Relaxed structures: Ca2PtO4

In Ca2PtO4, every Ca atom was replaced by Mg, Sr or Ba. Each began in the structure of Ca2PtO4, and the atoms and the lattice relaxed within its symmetry.

Ca2PtO4 (Cmmm), relaxed in SG4 (VASP):
{"group": "Cmmm", "cell": {"a": 6.766, "b": 9.188, "c": 3.226}, "sites": [["Ca", "4e", 0.25, 0.25, 0], ["O", "4g", 0.1882, 0.5, 0], ["O", "4j", 0, 0.2755, 0.5], ["Pt", "2c", 0, 0.5, 0.5]]}

Mg2PtO4 (Cmmm), relaxed in SG4 (VASP):
{"group": "Cmmm", "cell": {"a": 5.963, "b": 8.512, "c": 3.045}, "sites": [["Mg", "4e", 0.25, 0.25, 0], ["O", "4g", 0.2222, 0.5, 0], ["O", "4j", 0, 0.2617, 0.5], ["Pt", "2c", 0, 0.5, 0.5]]}

Sr2PtO4 (Cmmm), relaxed in SG4 (VASP):
{"group": "Cmmm", "cell": {"a": 7.323, "b": 9.59, "c": 3.32}, "sites": [["O", "4g", 0.1706, 0.5, 0], ["O", "4j", 0, 0.2837, 0.5], ["Pt", "2c", 0, 0.5, 0.5], ["Sr", "4e", 0.25, 0.25, 0]]}

Ba2PtO4 (Cmmm), relaxed in PBEsol (VASP):
{"group": "Cmmm", "cell": {"a": 7.925, "b": 9.947, "c": 3.386}, "sites": [["Ba", "4e", 0.25, 0.25, 0], ["O", "4g", 0.1556, 0.5, 0], ["O", "4j", 0, 0.291, 0.5], ["Pt", "2c", 0, 0.5, 0.5]]}

Ba2PtO4 (Cmmm), relaxed in r2SCAN (VASP):
{"group": "Cmmm", "cell": {"a": 8.003, "b": 10.042, "c": 3.404}, "sites": [["Ba", "4e", 0.25, 0.25, 0], ["O", "4g", 0.1554, 0.5, 0], ["O", "4j", 0, 0.292, 0.5], ["Pt", "2c", 0, 0.5, 0.5]]}

Ba2PtO4 (Cmmm), relaxed in SG4 (VASP):
{"group": "Cmmm", "cell": {"a": 7.925, "b": 9.945, "c": 3.384}, "sites": [["Ba", "4e", 0.25, 0.25, 0], ["O", "4g", 0.1556, 0.5, 0], ["O", "4j", 0, 0.2909, 0.5], ["Pt", "2c", 0, 0.5, 0.5]]}

Sr2PtO4 (Cmmm), held on the lattice of Ca2PtO4, relaxed in HSE06 (VASP):
{"group": "Cmmm", "cell": {"a": 6.812, "b": 9.227, "c": 3.218}, "sites": [["O", "4g", 0.1834, 0.5, 0], ["O", "4j", 0, 0.2807, 0.5], ["Pt", "2c", 0, 0.5, 0.5], ["Sr", "4e", 0.25, 0.25, 0]]}

Sr2PtO4 (Cmmm), held on the lattice of Ca2PtO4, relaxed in PBEsol (VASP):
{"group": "Cmmm", "cell": {"a": 6.754, "b": 9.183, "c": 3.226}, "sites": [["O", "4g", 0.1852, 0.5, 0], ["O", "4j", 0, 0.2785, 0.5], ["Pt", "2c", 0, 0.5, 0.5], ["Sr", "4e", 0.25, 0.25, 0]]}

Sr2PtO4 (Cmmm), held on the lattice of Ca2PtO4, relaxed in r2SCAN (VASP):
{"group": "Cmmm", "cell": {"a": 6.801, "b": 9.239, "c": 3.239}, "sites": [["O", "4g", 0.1852, 0.5, 0], ["O", "4j", 0, 0.279, 0.5], ["Pt", "2c", 0, 0.5, 0.5], ["Sr", "4e", 0.25, 0.25, 0]]}

Sr2PtO4 (Cmmm), held on the lattice of Ca2PtO4, relaxed in SG4 (VASP):
{"group": "Cmmm", "cell": {"a": 6.766, "b": 9.188, "c": 3.226}, "sites": [["O", "4g", 0.185, 0.5, 0], ["O", "4j", 0, 0.2786, 0.5], ["Pt", "2c", 0, 0.5, 0.5], ["Sr", "4e", 0.25, 0.25, 0]]}
